Relaxed surfaces of Y2MoTe3O12 (Pnma)

Miller indices refer to the conventional cell with roughly a = 17.5 Å, b = 11.1 Å, c = 5.2 Å. A slab's termination, or an adsorbate's site, needn't be the most stable one. Unless it was free, the lattice is the bulk crystal's, which may come from another functional.

A (100) slab (8 Mo, 96 O, 24 Te and 16 Y atoms), relaxed in r2SCAN+rVV10 with the first 74 atoms held:
144
Lattice="5.1934 0 0 0 11.1008 0 0 0 50.9648" pbc="T T F"
O 1.816 8.326 16.394
O 4.413 2.775 17.082
Mo 1.229 8.326 18.011
Te 1.183 0.956 18.142
Te 1.183 4.594 18.142
O 0.195 6.865 18.125
O 0.195 9.787 18.125
O 2.812 0.128 18.34
O 2.812 5.423 18.34
O 1.831 2.775 18.648
O 2.721 8.326 19.016
O 0.429 0.701 19.873
O 0.429 4.849 19.873
Y 3.876 6.414 20.049
Y 3.876 10.237 20.049
Te 4.056 2.775 20.271
O 5.121 8.326 20.466
O 3.108 1.28 20.934
O 3.108 4.27 20.934
O 2.086 6.831 21.287
O 2.086 9.82 21.287
O 0.072 2.775 21.754
Te 1.138 8.326 21.949
Y 1.317 0.863 22.172
Y 1.317 4.687 22.172
O 4.764 6.252 22.348
O 4.764 10.399 22.348
O 2.473 2.775 23.204
O 3.363 8.326 23.572
O 2.381 5.678 23.881
O 2.381 10.973 23.881
O 4.998 1.314 24.095
O 4.998 4.236 24.095
Te 4.011 6.506 24.079
Te 4.011 10.145 24.079
Mo 3.964 2.775 24.209
O 0.781 8.326 25.138
O 3.377 2.775 25.826
Mo 1.367 8.326 26.755
Te 1.414 0.956 26.886
Te 1.414 4.594 26.886
O 2.401 6.865 26.869
O 2.401 9.787 26.869
O 4.978 0.128 27.084
O 4.978 5.423 27.084
O 0.766 2.775 27.392
O 5.069 8.326 27.761
O 2.167 0.701 28.617
O 2.167 4.849 28.617
Y 3.914 6.414 28.793
Y 3.914 10.237 28.793
Te 3.734 2.775 29.015
O 2.669 8.326 29.21
O 4.682 1.28 29.678
O 4.682 4.27 29.678
O 0.511 6.831 30.031
O 0.511 9.82 30.031
O 2.525 2.775 30.499
Te 1.459 8.326 30.694
Y 1.28 0.863 30.916
Y 1.28 4.687 30.916
O 3.026 6.252 31.092
O 3.026 10.399 31.092
O 0.124 2.775 31.948
O 4.427 8.326 32.316
O 0.216 5.678 32.625
O 0.216 10.973 32.625
O 2.792 1.314 32.84
O 2.792 4.236 32.84
Te 3.779 6.506 32.823
Te 3.779 10.145 32.823
Mo 3.826 2.775 32.954
O 1.816 8.326 33.883
O 4.413 2.775 34.571
O 0.763 8.326 7.641
Mo 1.284 8.326 9.244
Te 1.431 0.911 9.453
Te 1.431 4.64 9.453
O 2.263 6.814 9.472
O 2.263 9.837 9.472
O 4.952 0.184 9.613
O 4.952 5.366 9.613
O 0.799 2.775 9.893
O 4.977 8.326 10.25
O 2.18 0.717 11.183
O 2.18 4.834 11.183
Y 3.906 6.433 11.32
Y 3.906 10.219 11.32
Te 3.75 2.775 11.547
O 2.698 8.326 11.788
O 4.692 1.281 12.206
O 4.692 4.269 12.206
O 0.517 6.833 12.548
O 0.517 9.819 12.548
O 2.545 2.775 13.034
Te 1.456 8.326 13.235
Y 1.284 0.862 13.453
Y 1.284 4.688 13.453
O 3.03 6.248 13.628
O 3.03 10.404 13.628
O 0.129 2.775 14.469
O 4.425 8.326 14.849
O 0.22 5.682 15.159
O 0.22 10.969 15.159
O 2.785 1.314 15.369
O 2.785 4.237 15.369
Te 3.779 6.507 15.359
Te 3.779 10.144 15.359
Mo 3.822 2.775 15.467
Mo 1.226 8.326 35.498
Te 1.183 0.957 35.605
Te 1.183 4.594 35.605
O 0.189 6.864 35.596
O 0.189 9.787 35.596
O 2.816 0.131 35.805
O 2.816 5.419 35.805
O 1.829 2.775 36.115
O 2.725 8.326 36.496
O 0.433 0.697 37.336
O 0.433 4.853 37.336
Y 3.88 6.413 37.512
Y 3.88 10.239 37.512
Te 4.052 2.775 37.73
O 5.142 8.326 37.931
O 3.113 1.282 38.417
O 3.113 4.268 38.417
O 2.096 6.831 38.758
O 2.096 9.82 38.758
O 0.101 2.775 39.176
Te 1.153 8.326 39.418
Y 1.309 0.882 39.645
Y 1.309 4.668 39.645
O 4.777 6.267 39.781
O 4.777 10.384 39.781
O 2.381 2.775 40.715
O 3.396 8.326 41.072
O 2.356 5.735 41.352
O 2.356 10.916 41.352
O 4.859 1.264 41.493
O 4.859 4.287 41.493
Te 4.028 6.461 41.512
Te 4.028 10.19 41.512
Mo 3.881 2.775 41.721
O 3.36 2.775 43.324
